Relaxed surfaces of Ga3Co20B6 (Fm-3m)

Miller indices refer to the conventional cell with roughly a = 10.4 Å. A slab's termination, or an adsorbate's site, needn't be the most stable one. Unless it was free, the lattice is the bulk crystal's, which may come from another functional.

A (111) slab (12 B, 40 Co and 6 Ga atoms, net moment 54.9 μB), relaxed in r2SCAN with the first 23 atoms held:
58
Lattice="7.366 0 0 -3.683 6.3791 0 0 0 25.174" pbc="T T F"
Co 1.942 1.121 10.728
Co 5.424 1.121 10.728
Co 3.683 4.137 10.728
Co 0 2.795 10.962
Co -1.263 4.982 10.962
Co 1.263 4.982 10.962
B 3.683 0.246 11.347
B 2.055 3.067 11.347
B 5.311 3.067 11.347
Ga 0 0 11.521
Co 3.683 2.126 12.15
Co 2.42 0.061 13.024
Co 4.946 0.061 13.024
Co 1.263 2.066 13.024
Co 6.103 2.066 13.024
Ga 0 4.253 13.024
Co 2.525 4.253 13.024
Co 4.841 4.253 13.024
Co 0 0 13.899
Ga 3.683 2.126 14.528
B 0 1.88 14.702
B -2.055 5.439 14.702
B 2.055 5.439 14.702
Ga 0 0 6.563
Ga 0 4.253 6.758
Co -1.218 2.141 7.099
Co 1.218 2.141 7.099
Co -2.438 4.254 7.099
Co 2.438 4.254 7.099
Co -1.22 6.363 7.099
Co 1.22 6.363 7.099
Co 3.683 2.126 7.77
B 2.049 1.183 8.696
B 5.317 1.183 8.696
B 3.683 4.013 8.696
Co 0 1.4 9.105
Co -2.47 5.679 9.105
Co 2.47 5.679 9.105
Co 3.683 -0.001 9.253
Co -1.841 3.19 9.253
Co 1.841 3.19 9.253
Co -1.284 3.511 15.081
Co 1.284 3.511 15.081
Co 0 5.736 15.081
Co 1.755 1.014 15.314
Co 5.61 1.014 15.314
Co 3.683 4.352 15.314
Co 0 1.931 16.753
Co -2.01 5.413 16.753
Co 2.01 5.413 16.753
Co 3.683 0.666 17.003
Co 2.418 2.857 17.003
Co 4.948 2.857 17.003
Ga 0 4.253 17.225
B 1.69 0.976 17.338
B 5.676 0.976 17.338
B 3.683 4.428 17.338
Co 0 0 18.076

A (110) slab (18 B, 60 Co and 9 Ga atoms, net moment 78.4 μB), relaxed in r2SCAN with the first 29 atoms held:
87
Lattice="7.366 0 0 0 10.4171 0 0 0 23.9113" pbc="T T F"
Co 3.683 5.209 10.693
Co 1.263 1.786 10.798
Co 6.103 1.786 10.798
Co 1.263 8.631 10.798
Co 6.103 8.631 10.798
B 1.628 5.209 11.164
B 5.738 5.209 11.164
Co 0 3.977 11.277
Co 0 6.44 11.277
Co 3.683 1.231 11.477
Co 3.683 9.186 11.477
B 2.055 0 11.59
B 5.311 0 11.59
Co 2.42 3.423 11.956
Co 4.946 3.423 11.956
Co 2.42 6.994 11.956
Co 4.946 6.994 11.956
Co 0 0 12.061
Co 1.942 1.231 13.218
Co 5.424 1.231 13.218
B 3.683 2.303 13.218
Ga 0 2.604 13.218
Co 1.158 5.209 13.218
Ga 3.683 5.209 13.218
Co 6.208 5.209 13.218
Ga 0 7.813 13.218
B 3.683 8.114 13.218
Co 1.942 9.186 13.218
Co 5.424 9.186 13.218
Co 0 0 7.199
Co 2.511 3.44 7.269
Co 4.855 3.44 7.269
Co 2.511 6.977 7.269
Co 4.855 6.977 7.269
B 2.087 0 7.524
B 5.279 0 7.524
Co 3.683 1.242 7.593
Co 3.683 9.175 7.593
Co 0 3.908 7.714
Co 0 6.509 7.714
B 1.564 5.209 7.804
B 5.802 5.209 7.804
Co 1.283 1.756 8.229
Co 6.083 1.756 8.229
Co 1.283 8.661 8.229
Co 6.083 8.661 8.229
Co 3.683 5.209 8.321
B 0 2.857 9.522
Co 1.711 3.993 9.507
Co 5.655 3.993 9.507
Co 1.711 6.424 9.507
Co 5.655 6.424 9.507
B 0 7.56 9.522
Ga 0 0 9.569
Co 2.526 0 9.558
Co 4.84 0 9.558
Ga 3.683 2.612 9.615
Ga 3.683 7.805 9.615
Co 0 0 14.43
Co 2.418 3.411 14.484
Co 4.948 3.411 14.484
Co 2.418 7.006 14.484
Co 4.948 7.006 14.484
B 2.062 0 14.794
B 5.304 0 14.794
Co 3.683 1.218 14.926
Co 3.683 9.199 14.926
Co 0 3.994 15.144
Co 0 6.423 15.144
B 1.65 5.209 15.238
B 5.716 5.209 15.238
Co 1.295 1.774 15.768
Co 6.071 1.774 15.768
Co 1.295 8.643 15.768
Co 6.071 8.643 15.768
Co 3.683 5.209 15.895
Ga 3.683 2.709 16.719
Ga 3.683 7.708 16.719
Co 2.468 0 16.771
Co 4.898 0 16.771
B 0 2.899 16.796
B 0 7.518 16.796
Co 1.645 4.025 16.899
Co 5.721 4.025 16.899
Co 1.645 6.392 16.899
Co 5.721 6.392 16.899
Ga 0 0 17.09

A (100) slab (12 B, 40 Co and 6 Ga atoms, net moment 54.8 μB), relaxed in r2SCAN:
58
Lattice="7.366 0 0 0 7.366 0 0 0 24.4371" pbc="T T F"
Ga 3.683 0 7.203
B 0 0 7.526
Co 2.43 2.4 7.884
Co 4.936 2.4 7.884
Co 2.43 4.965 7.884
Co 4.936 4.965 7.884
Co 1.679 0 8.353
Co 5.687 0 8.353
Co 0 1.856 8.357
Co 0 5.51 8.357
Co 3.683 1.159 9.62
B 1.623 1.595 9.623
B 5.743 1.595 9.623
Co 1.175 3.683 9.572
Ga 3.683 3.683 9.589
Co 6.191 3.683 9.572
B 1.623 5.771 9.623
B 5.743 5.771 9.623
Co 3.683 6.207 9.62
Co 1.734 0 10.84
Co 5.632 0 10.84
Co 0 1.753 10.831
Co 0 5.613 10.831
Co 2.422 2.429 11.394
Co 4.944 2.429 11.394
Co 2.422 4.937 11.394
Co 4.944 4.937 11.394
B 0 0 11.905
Ga 3.683 0 12.21
Ga 0 3.683 12.227
B 3.683 3.683 12.532
Co 1.261 1.254 13.044
Co 6.105 1.254 13.044
Co 1.261 6.112 13.044
Co 6.105 6.112 13.044
Co 3.683 1.93 13.606
Co 1.949 3.683 13.597
Co 5.417 3.683 13.597
Co 3.683 5.436 13.606
Ga 0 0 14.848
B 2.06 2.088 14.814
B 5.306 2.088 14.814
Co 0 2.524 14.817
Co 0 4.842 14.817
B 2.06 5.278 14.814
B 5.306 5.278 14.814
Co 2.508 0 14.865
Co 4.858 0 14.865
Co 3.683 1.827 16.08
Co 2.004 3.683 16.084
Co 5.362 3.683 16.084
Co 3.683 5.539 16.08
Co 1.253 1.282 16.553
Co 6.113 1.282 16.553
Co 1.253 6.083 16.553
Co 6.113 6.083 16.553
B 3.683 3.683 16.911
Ga 0 3.683 17.234
